Relaxed structures from a DFT study of the asymmetric 38.8° grain boundary (-8 -11 10)/(16 -5 -2) (Σ95) in CsCl-type RuAl

They can include metastable forms and reference structures, such as a clean host or a free molecule. Learned potentials proposed many of the starting structures, and made any amorphous part.

A form of the boundary (186 Al and 186 Ru atoms), relaxed in r2SCAN:
372
Lattice="11.1615 0 -0.0002 -2.3917 13.4591 0.0005 -2.7309 -5.8347 33.5463" pbc="T T T"
Ru 4.385 6.73 0
Al 1.992 0.688 0.075
Ru 8.366 8.1 0.198
Al 5.972 2.063 0.276
Al 9.962 3.435 0.444
Ru 1.204 9.468 0.366
Ru 5.182 10.835 0.533
Al 2.787 4.799 0.629
Ru -1.989 12.204 0.711
Al 6.77 6.161 0.792
Ru 4.388 0.121 0.871
Al -0.392 7.527 0.94
Ru 8.369 1.494 1.028
Ru 1.198 2.853 1.218
Al 3.593 8.901 1.162
Ru 5.169 4.237 1.426
Al 7.575 10.266 1.352
Al 0.409 11.635 1.527
Ru 9.159 5.605 1.602
Al 4.39 13.019 1.694
Al 10.758 0.923 1.843
Ru 2.002 6.983 1.775
Ru 5.973 8.335 1.943
Al 3.583 2.297 2.038
Ru -1.183 9.699 2.101
Al 7.566 3.662 2.187
Al 0.408 5.031 2.329
Ru 2.805 11.08 2.28
Ru 6.781 12.432 2.474
Ru 1.996 0.352 2.627
Al 4.375 6.4 2.604
Ru 5.971 1.741 2.833
Al 8.359 7.773 2.756
Ru 9.96 3.106 2.987
Al 1.21 9.148 2.962
Al 5.191 10.505 3.112
Ru 2.783 4.467 3.205
Al -1.981 11.853 3.273
Al 4.389 -0.202 3.428
Ru 6.763 5.826 3.355
Al 8.378 1.159 3.547
Ru -0.398 7.193 3.479
Al 1.197 2.502 3.786
Ru 3.604 8.572 3.754
Ru 7.575 9.926 3.923
Al 5.154 3.904 4.056
Ru 0.412 11.331 4.089
Al 9.136 5.256 4.196
Ru 4.405 12.686 4.257
Ru -0.388 0.56 4.382
Al 2 6.664 4.354
Al 5.968 8 4.506
Ru 3.584 1.961 4.604
Al -1.165 9.358 4.619
Ru 7.559 3.309 4.742
Al 2.823 10.743 4.792
Ru 0.393 4.698 4.85
Al 6.795 12.061 5.054
Al 1.987 0.023 5.19
Ru 4.354 6.074 5.221
Ru 8.345 7.431 5.323
Al 5.947 1.402 5.419
Al 9.962 2.778 5.523
Ru 1.236 8.831 5.572
Al 2.764 4.142 5.795
Al 6.75 5.429 5.845
Ru 5.202 10.16 5.766
Al -0.44 6.853 5.903
Ru -1.97 11.502 5.877
Ru 4.405 -0.53 6
Ru 8.423 0.814 6.062
Ru 1.165 2.167 6.353
Al 3.587 8.273 6.392
Al 7.594 9.568 6.495
Al 0.394 11.039 6.647
Al 6.871 -1.072 6.816
Ru 5.072 3.503 6.8
Al -0.371 0.189 6.858
Ru 9.103 4.819 6.975
Ru 1.887 6.427 7.019
Al 3.43 1.593 7.08
Al 7.435 2.898 7.129
Ru 5.94 7.614 7.144
Al 0.395 4.403 7.203
Ru -1.053 9.041 7.199
Ru 2.797 10.563 7.322
Al 4.198 5.635 7.742
Al 8.532 7.13 7.756
Ru 6.853 11.736 7.805
Ru 5.99 0.996 8.144
Ru -0.689 2.275 8.224
Al -1.839 11.11 8.325
Al 3.954 -0.668 8.435
Al 8.444 0.664 8.36
Ru 6.74 5.302 8.383
Ru -0.278 6.657 8.435
Al 1.308 8.702 8.36
Ru 5.328 9.727 8.399
Ru 2.408 3.827 8.545
Ru 1.403 0.011 8.718
Al 8.553 3.211 9.379
Ru 3.908 1.789 9.514
Ru 6.854 7.63 9.485
Ru -1.883 8.841 9.638
Al 3.025 10.363 9.627
Al 7.642 -1.349 9.749
Ru 6.073 3.314 9.652
Al -0.171 4.455 9.668
Al 2.196 6.213 9.708
Ru 0.48 10.866 9.655
Al -0.819 0.436 10.04
Al 1.362 2.185 10.238
Ru 8.658 5.44 10.201
Al 4.475 8.084 10.248
Ru 5.355 -0.691 10.422
Al 7.028 9.978 10.43
Ru 7.7 1.109 10.632
Al 3.804 4.029 10.72
Ru -0.135 6.939 10.748
Al 0.66 -1.893 10.899
Al 2.955 -0.176 11.04
Ru 2.116 8.531 10.966
Al 6.177 5.707 11.059
Ru -1.008 2.77 11.184
Ru 4.633 10.362 11.378
Ru 1.452 4.518 11.479
Ru 9.388 -1.292 11.589
Al 5.397 1.592 11.607
Al -2.613 7.486 11.599
Al -0.224 9.285 11.715
Ru 3.785 6.285 11.822
Al 7.772 3.4 11.924
Ru 0.658 0.421 11.956
Al 2.176 10.917 12.077
Ru 6.16 8.052 12.177
Ru 3.001 2.133 12.294
Al 6.999 -0.726 12.442
Al -0.95 5.073 12.35
Ru -2.591 9.798 12.496
Ru 5.413 3.911 12.653
Al 1.464 6.786 12.743
Ru 2.24 -1.925 12.833
Al 9.371 0.968 12.783
Al 3.771 8.574 13.021
Ru 7.801 5.651 13.074
Ru 4.587 -0.215 13.2
Al 0.638 2.729 13.158
Al 6.228 10.346 13.357
Al 3.029 4.447 13.513
Ru -0.94 7.419 13.456
Ru 7.011 1.562 13.593
Al -0.168 -1.374 13.659
Al 5.416 6.226 13.848
Ru 1.4 9.159 13.781
Al 2.225 0.369 14.019
Ru -1.774 3.284 13.965
Ru 3.81 10.906 14.121
Al 7.794 7.987 14.222
Ru 0.636 5.022 14.343
Al 4.602 2.113 14.356
Ru 8.597 -0.811 14.464
Al -0.981 9.744 14.54
Al 6.996 3.869 14.739
Ru 3.041 6.775 14.709
Ru -0.173 0.925 14.799
Al 3.818 -1.992 14.912
Ru 5.408 8.535 15.019
Al -1.761 5.61 15.11
Al 6.196 -0.244 15.247
Ru 2.222 2.671 15.172
Ru -3.354 10.29 15.364
Ru 4.618 4.432 15.519
Al 0.642 7.35 15.477
Al 8.606 1.488 15.63
Ru 1.431 -1.43 15.694
Al 3.017 9.107 15.805
Ru 7.009 6.183 15.886
Al -0.169 3.227 15.991
Ru 3.812 0.32 16.051
Al 7.801 -2.614 16.15
Ru -1.751 7.932 16.251
Ru 6.208 2.068 16.4
Al 2.226 4.975 16.359
Al -0.969 -0.86 16.498
Ru 0.623 9.669 16.596
Al 4.636 6.741 16.714
Al 1.403 0.885 16.833
Ru -2.562 3.813 16.773
Ru 5.415 -2.043 16.951
Al 7.007 8.486 17.049
Ru -0.169 5.558 17.147
Al 3.812 2.651 17.188
Ru 7.79 -0.306 17.296
Al -1.763 10.24 17.396
Ru 2.227 7.306 17.496
Al 6.207 4.398 17.555
Al 3.021 -1.481 17.741
Ru -0.971 1.443 17.66
Al -2.567 6.138 17.916
Ru 4.608 9.056 17.852
Ru 1.421 3.194 18.027
Al 5.397 0.275 18.07
Ru 9.392 -2.664 18.183
Al -0.158 7.87 18.299
Al 7.799 2.016 18.437
Ru 3.817 4.955 18.375
Ru 0.631 -0.909 18.527
Al 2.221 9.618 18.634
Ru 6.211 6.701 18.748
Ru 2.997 0.851 18.838
Al -0.957 3.757 18.807
Al 7.019 -2.118 19.006
Ru -2.558 8.437 19.082
Ru 5.403 2.604 19.203
Al 1.436 5.513 19.191
Al -1.755 -0.362 19.325
Ru 2.228 -3.281 19.426
Al 3.813 7.257 19.527
Ru 7.812 4.342 19.581
Al 0.622 1.399 19.698
Ru 4.638 -1.533 19.766
Al 6.206 8.999 19.888
Al 3.009 3.179 20.034
Ru -0.972 6.064 19.953
Ru 6.979 0.207 20.09
Al -0.19 -2.72 20.189
Ru 1.451 7.841 20.346
Al 5.4 4.897 20.389
Al 2.267 -0.949 20.525
Ru -1.763 1.974 20.472
Ru 3.798 9.551 20.713
Al 4.574 0.839 20.804
Al -3.333 6.658 20.764
Ru 0.625 3.714 20.893
Ru 8.629 -2.173 21.051
Al -0.961 8.352 21.104
Al 6.989 2.553 21.196
Ru 3.038 5.493 21.252
Ru -0.122 -0.427 21.37
Al 3.862 -3.291 21.469
Al -1.734 4.225 21.622
Ru 5.38 7.205 21.59
Ru 2.254 1.341 21.724
Al 6.263 -1.659 21.832
Al 8.651 0.139 21.947
Al 0.642 6.033 21.939
Ru -3.35 8.918 21.958
Ru 4.587 3.107 22.067
Ru 1.405 -2.736 22.168
Ru 7.046 4.856 22.363
Al -0.139 1.918 22.487
Al 3.084 7.802 22.506
Al 7.77 -3.94 22.646
Ru 3.922 -0.905 22.58
Ru 6.173 0.687 22.799
Al 2.235 3.596 22.826
Ru -1.662 6.517 22.915
Al -0.989 -2.353 23.117
Ru 0.683 8.317 23.125
Al 1.564 -0.458 23.299
Ru -2.619 2.186 23.345
Al 4.677 5.441 23.308
Al 6.858 7.19 23.507
Al 3.842 1.413 23.838
Al -1.604 8.974 23.797
Ru 5.558 -3.24 23.891
Al 3.013 -2.737 23.92
Ru 7.921 -1.216 23.909
Al 6.209 3.171 23.878
Ru -0.034 4.312 23.894
Ru 2.13 5.837 24.032
Ru -0.815 -0.004 24.061
Al -2.514 4.415 24.167
Ru 4.635 7.614 24.829
Ru 3.63 3.798 25.001
Ru 0.71 -2.101 25.147
Ru 6.317 0.969 25.111
Al 2.085 8.294 25.111
Al 7.877 -3.484 25.222
Al 4.73 -1.077 25.187
Ru -0.702 2.324 25.164
Al -2.406 6.962 25.186
Ru 6.727 5.35 25.322
Ru 0.048 6.63 25.402
Ru -0.815 -4.11 25.741
Al -2.493 0.496 25.79
Al 1.841 1.99 25.804
Ru 3.242 -2.937 26.225
Ru 7.092 -1.415 26.347
Al 5.643 3.223 26.343
Ru 0.099 0.011 26.402
Al -1.397 4.727 26.418
Ru 4.152 1.199 26.527
Al 2.608 6.033 26.466
Ru -3.064 2.807 26.572
Ru 0.967 4.123 26.747
Al 6.41 7.436 26.689
Al -0.832 8.698 26.73
Al 5.644 -3.413 26.899
Al -1.555 -1.942 27.052
Al 2.451 -0.647 27.155
Ru 4.874 5.459 27.194
Ru -2.385 6.812 27.485
Ru 1.633 8.156 27.547
Al 6.479 0.772 27.644
Ru 8.008 -3.876 27.67
Al -0.711 2.197 27.702
Ru 0.836 -2.534 27.78
Al 3.274 3.484 27.751
Ru 4.802 -1.206 27.975
Al -3.924 4.847 28.023
Al 0.092 6.224 28.128
Ru -2.307 0.194 28.223
Ru 1.684 1.552 28.325
Al 4.051 7.603 28.356
Al -0.756 -4.435 28.493
Ru 5.646 2.928 28.696
Al 3.215 -3.117 28.754
Ru -1.521 4.317 28.805
Al 7.203 -1.732 28.927
Ru 2.454 5.665 28.942
Al 0.07 -0.374 29.041
Al 4.038 0.961 29.193
Ru 6.426 7.065 29.165
Ru 1.633 -5.06 29.29
Al -3.098 2.37 29.35
Ru 5.626 -3.706 29.458
Al 0.885 3.722 29.49
Ru -1.537 -2.3 29.623
Ru 2.435 -0.946 29.793
Al 4.841 5.123 29.761
Al -2.339 6.466 30
Ru 6.436 0.433 30.067
Al 1.649 7.828 30.119
Ru -0.725 1.8 30.192
Al 8.019 -4.227 30.274
Ru 3.255 3.159 30.342
Al 0.847 -2.879 30.434
Al 4.829 -1.522 30.584
Ru -3.922 4.519 30.559
Ru 0.068 5.884 30.714
Al -2.321 -0.148 30.791
Al 1.663 1.226 30.943
Ru 4.043 7.274 30.919
Ru -0.742 -4.806 31.072
Al 5.63 2.594 31.218
Ru 3.233 -3.455 31.266
Ru 7.221 -2.073 31.445
Al -1.528 3.963 31.359
Al 2.455 5.329 31.509
Ru 0.065 -0.709 31.603
Al -4.719 6.702 31.704
Ru 4.037 0.642 31.771
Al 1.649 -5.393 31.852
Ru -3.121 2.021 31.944
Al 5.63 -4.01 32.019
Ru 0.869 3.388 32.12
Al -1.537 -2.64 32.194
Ru 4.84 4.773 32.328
Al 2.445 -1.275 32.384
Ru -2.331 6.132 32.519
Al 6.43 0.098 32.606
Ru 1.651 7.504 32.676
Ru 8.028 -4.578 32.836
Al -0.732 1.464 32.754
Al 3.251 2.826 32.917
Ru 0.856 -3.209 33.013
Al -3.923 4.191 33.102
Ru 4.834 -1.842 33.18
Ru -2.328 -0.474 33.348
Al 0.066 5.563 33.27
Al 4.047 6.938 33.471

A form of the boundary (172 Al and 172 Ru atoms), relaxed in r2SCAN:
344
Lattice="11.1615 0 -0.0038 -2.3917 13.4591 -0.0012 -1.3583 -3.8629 30.9967" pbc="T T T"
Ru 4.385 6.73 0
Al 1.992 0.682 0.085
Al 5.983 2.059 0.201
Ru 8.369 8.104 0.155
Ru 1.197 9.457 0.333
Al 9.963 3.411 0.454
Ru 5.182 10.831 0.537
Al 2.795 4.797 0.628
Ru -1.995 12.204 0.718
Al 6.78 6.178 0.819
Ru 4.385 0.141 0.874
Al -0.396 7.531 0.977
Ru 8.354 1.487 1.089
Ru 1.206 2.869 1.226
Al 3.584 8.905 1.175
Al 7.565 10.269 1.319
Ru 5.191 4.236 1.377
Al 0.412 11.647 1.455
Ru 9.176 5.589 1.581
Al 4.378 12.98 1.718
Al 10.761 0.928 1.817
Ru 2.008 6.963 1.772
Ru 5.969 8.343 1.961
Al 3.574 2.307 2.059
Ru -1.2 9.717 2.096
Al 7.58 3.689 2.255
Ru 2.791 11.071 2.338
Al 0.41 5.027 2.411
Ru 6.766 12.441 2.461
Ru 1.991 0.354 2.63
Al 4.399 6.395 2.582
Ru 5.985 1.733 2.733
Al 8.383 7.765 2.684
Al 1.191 9.126 2.879
Ru 9.964 3.085 3.007
Ru 2.804 4.485 3.217
Al 5.168 10.503 3.171
Al -2.002 11.86 3.292
Ru 6.783 5.854 3.41
Al 4.381 -0.182 3.453
Ru -0.394 7.204 3.53
Al 8.348 1.147 3.673
Ru 3.59 8.565 3.729
Al 1.208 2.535 3.767
Al 5.2 3.912 3.869
Ru 7.56 9.91 3.862
Ru 0.416 11.311 3.991
Al 9.188 5.234 4.141
Ru 10.752 0.605 4.345
Ru 4.362 12.641 4.32
Al 2.01 6.614 4.386
Al 5.937 8.027 4.587
Ru 3.564 1.989 4.664
Al -1.202 9.388 4.65
Ru 7.555 3.332 4.873
Al 2.793 10.754 4.943
Ru 0.432 4.674 4.985
Al 6.749 12.099 4.957
Al 2.002 0.014 5.15
Al 5.989 1.384 5.099
Ru 4.429 6.058 5.202
Ru 8.361 7.421 5.224
Ru 1.178 8.795 5.44
Al 9.943 2.716 5.539
Al 2.746 4.246 5.853
Ru 5.135 10.17 5.875
Ru -2.048 11.494 5.875
Al -0.338 6.804 6.01
Ru 4.418 -0.485 6.135
Al 6.814 5.474 6.065
Al 3.549 8.231 6.191
Al 7.474 9.56 6.295
Ru 8.298 0.718 6.396
Ru 1.197 2.278 6.377
Ru 5.123 3.439 6.427
Al 0.375 11.043 6.393
Al -0.297 0.28 6.694
Ru 9.281 4.903 6.737
Al 4.382 12.135 7.23
Ru 1.924 6.506 7.341
Al 3.366 1.623 7.364
Al 5.87 1.144 7.545
Al 7.878 2.961 7.462
Al 8.62 7.117 7.55
Ru 6.174 7.605 7.506
Ru 6.996 11.789 7.52
Al 0.397 4.456 7.566
Al 4.307 5.787 7.609
Ru 2.515 10.285 7.605
Ru 1.882 -0.347 7.7
Al 0.253 8.733 7.718
Ru -2.199 9.436 8.22
Ru 2.969 3.882 8.569
Ru 5.675 3.614 8.71
Al 9.48 0.631 8.761
Ru 7.806 5.164 8.847
Al 4.087 8.345 8.763
Ru 4.781 -0.665 8.861
Al 1.01 2.128 8.867
Ru 0.149 11.014 8.899
Ru -0.604 6.74 9.01
Al 6.493 9.832 8.988
Ru 7.265 1.261 9.385
Ru 9.757 3.064 9.352
Al -2.325 11.712 9.369
Ru 1.778 8.655 9.574
Ru 4.112 10.652 9.742
Al 5.678 6.011 9.756
Al 2.568 0.02 9.998
Ru 1.019 4.684 9.981
Al 8.058 7.566 10.001
Ru 3.147 6.319 10.1
Ru 8.81 -1.27 10.177
Al 4.832 1.639 10.152
Al -0.721 9.119 10.325
Ru 0.125 0.521 10.507
Al 7.382 3.437 10.632
Ru 5.662 8.21 10.694
Al 1.81 11.051 10.731
Al -1.539 5.175 10.812
Ru 2.49 2.363 10.918
Al 6.453 -0.597 10.983
Ru 8.079 9.887 11.047
Ru 4.777 4.033 11.102
Al 0.86 6.914 11.232
Al 8.9 1.112 11.366
Ru -0.681 11.569 11.417
Al 3.333 8.725 11.54
Al 0.073 2.853 11.612
Ru 7.251 5.78 11.666
Ru 4.114 -0.077 11.854
Al 5.701 10.457 11.911
Ru -1.508 7.459 11.968
Al 2.501 4.641 12.091
Al 10.464 -1.27 12.206
Ru 6.476 1.664 12.167
Ru 0.922 9.246 12.3
Al 4.839 6.344 12.361
Ru 8.914 3.407 12.533
Al 1.701 0.467 12.591
Ru 3.335 11.026 12.687
Ru 0.101 5.114 12.84
Al 7.281 8.106 12.758
Ru 8.086 -0.689 13.016
Al 4.102 2.253 12.954
Al -1.49 9.798 13.093
Ru 2.512 6.913 13.187
Al 6.451 3.965 13.275
Ru -0.674 1.057 13.356
Al 0.911 11.559 13.475
Ru 4.9 8.642 13.552
Ru 1.696 2.787 13.703
Al 8.88 5.716 13.675
Al 5.715 -0.129 13.859
Ru 7.301 10.404 13.911
Al 0.11 7.452 13.988
Ru 4.101 4.551 14.079
Ru 0.901 -1.332 14.247
Al 8.086 1.605 14.187
Al 2.503 9.222 14.344
Ru 6.465 6.287 14.425
Ru 3.299 0.422 14.618
Al -0.667 3.348 14.564
Al 4.911 10.966 14.714
Ru -2.282 8.036 14.785
Al 1.707 5.099 14.871
Al 9.68 -0.738 15.039
Ru 5.692 2.184 14.989
Ru 0.099 9.776 15.128
Al 4.103 6.854 15.247
Ru 8.078 3.921 15.312
Al 0.909 0.994 15.404
Ru 2.505 11.525 15.497
Al 6.492 8.597 15.592
Al 3.298 2.737 15.748
Ru -0.677 5.671 15.683
Ru 7.302 -0.184 15.868
Ru 1.709 7.408 16.007
Al -2.279 10.33 15.957
Al 5.694 4.492 16.125
Ru 9.683 1.555 16.211
Al 2.49 -1.374 16.282
Al 8.068 6.244 16.432
Ru 4.102 9.17 16.378
Ru 0.936 3.304 16.571
Al 4.898 0.37 16.652
Ru 6.5 10.923 16.748
Al -0.685 7.987 16.808
Ru 3.3 5.041 16.917
Al 7.291 2.139 17.008
Ru 0.1 -0.812 17.085
Al 1.686 9.721 17.136
Al -1.479 3.876 17.321
Ru 5.705 6.805 17.293
Ru 2.501 0.95 17.444
Al 6.49 -1.967 17.521
Ru 8.075 8.535 17.64
Al 0.95 5.627 17.72
Ru 4.889 2.679 17.808
Al 8.891 -0.206 17.903
Al 3.299 7.338 18.042
Ru -0.685 10.281 17.98
Al 0.12 1.486 18.238
Ru 7.3 4.478 18.155
Ru 4.066 -1.435 18.309
Al 5.7 9.125 18.404
Ru -1.513 6.185 18.463
Al 2.562 3.248 18.635
Ru 6.479 0.345 18.695
Ru 0.925 7.928 18.829
Al -3.063 10.861 18.79
Al 4.9 4.951 18.905
Ru 8.909 2.132 19.027
Al 1.7 -0.865 19.085
Ru 3.287 9.669 19.142
Ru 0.15 3.811 19.33
Al 7.328 6.738 19.384
Al 4.068 0.866 19.456
Ru 8.082 -1.977 19.579
Al -1.499 8.48 19.63
Al 6.541 2.677 19.763
Ru -0.678 -0.295 19.949
Ru 2.624 5.558 19.894
Al 0.948 10.189 20.013
Ru 4.911 7.229 20.078
Al 8.94 4.417 20.183
Al 5.591 -1.459 20.265
Ru 1.739 1.381 20.301
Al 0.019 6.155 20.364
Ru 7.276 9.071 20.488
Al 8.122 0.473 20.671
Al 2.569 7.953 20.844
Ru -1.409 10.861 20.818
Ru 4.254 3.272 20.896
Al -0.657 2.026 20.995
Ru 6.382 4.908 21.015
Al 4.833 9.571 20.998
Al 1.723 3.58 21.24
Ru 3.289 -1.061 21.254
Ru 5.623 0.937 21.422
Al 9.726 -2.12 21.626
Ru -2.356 6.527 21.643
Ru 0.136 8.331 21.611
Al 0.908 -0.24 22.007
Ru 8.005 2.851 21.986
Ru 7.252 -1.422 22.097
Ru -0.405 4.428 22.149
Al 6.391 7.463 22.129
Ru 2.62 10.257 22.135
Al 3.314 1.246 22.233
Al -2.079 8.961 22.234
Ru 1.726 5.978 22.286
Ru 4.432 5.71 22.427
Ru 9.6 0.155 22.775
Al 7.148 0.859 23.278
Ru 5.519 9.939 23.296
Ru 4.886 -0.694 23.391
Al -1.219 2.474 23.446
Al 3.094 3.804 23.387
Al 7.004 5.135 23.429
Ru 0.405 -2.197 23.476
Ru 1.227 1.987 23.49
Al -0.477 6.631 23.534
Al 1.531 8.447 23.45
Al 4.035 7.969 23.632
Ru 5.477 3.086 23.654
Al 3.019 -2.543 23.766
Ru -1.88 4.689 24.258
Al 7.698 9.311 24.302
Al 7.026 -1.451 24.603
Ru 2.278 6.153 24.569
Ru 6.204 7.314 24.619
Ru -0.897 8.873 24.6
Al -0.073 0.032 24.701
Al 3.852 1.36 24.805
Al 0.587 4.118 24.93
Ru 2.983 10.076 24.861
Al 7.739 2.788 24.986
Ru 9.449 -1.903 25.12
Ru 2.266 -0.578 25.12
Al 4.655 5.345 25.143
Al -2.542 6.876 25.456
Ru 6.223 0.797 25.556
Ru -0.96 2.171 25.772
Ru 2.972 3.534 25.794
Al 5.399 9.577 25.846
Al 1.412 8.208 25.896
Al 0.652 -2.507 26.038
Ru 6.969 4.918 26.011
Al 4.608 -1.162 26.052
Ru -0.154 6.26 26.123
Al 8.603 0.204 26.346
Ru 3.837 7.603 26.332
Al 1.464 1.565 26.409
Al 5.391 2.978 26.609
Ru 3.039 -3.049 26.675
Ru -3.351 8.987 26.65
Al -1.787 4.358 26.854
Ru 6.985 -1.719 27.005
Ru -0.158 -0.318 27.134
Al 2.201 5.679 27.126
Al 6.193 7.056 27.229
Ru 3.811 1.027 27.266
Al -0.947 8.444 27.322
Ru 7.795 2.388 27.465
Al 3.02 9.774 27.542
Ru 0.618 3.737 27.586
Al 9.403 -2.269 27.704
Al 2.233 -0.911 27.825
Ru 4.597 5.107 27.779
Ru -2.563 6.507 27.988
Al 6.21 0.466 28.116
Al -0.982 1.827 28.311
Ru 1.416 7.859 28.262
Al 3.002 3.197 28.413
Ru 5.41 9.237 28.366
Ru 0.635 -2.85 28.535
Al 6.991 4.564 28.585
Ru 4.61 -1.479 28.657
Al -0.179 5.903 28.741
Ru 8.601 -0.126 28.9
Al 3.827 7.285 28.937
Ru 1.432 1.248 29.034
Ru 5.393 2.629 29.224
Al -3.36 8.663 29.178
Al 3.023 -3.388 29.278
Ru -1.775 4.003 29.415
Al 6.989 -2.055 29.541
Ru 2.21 5.356 29.619
Al -0.164 -0.677 29.677
Al 3.817 0.687 29.821
Ru 6.195 6.723 29.77
Ru -0.953 8.105 29.906
Al 7.797 2.06 30.019
Ru 3.016 9.451 30.121
Al 0.621 3.413 30.177
Ru 9.396 -2.613 30.277
Al 4.606 4.794 30.368
Ru 2.219 -1.24 30.458
Al -2.562 6.18 30.541
Ru 6.204 0.135 30.663
Ru -0.968 1.488 30.841
Al 1.418 7.532 30.794
Al 5.409 8.91 30.911
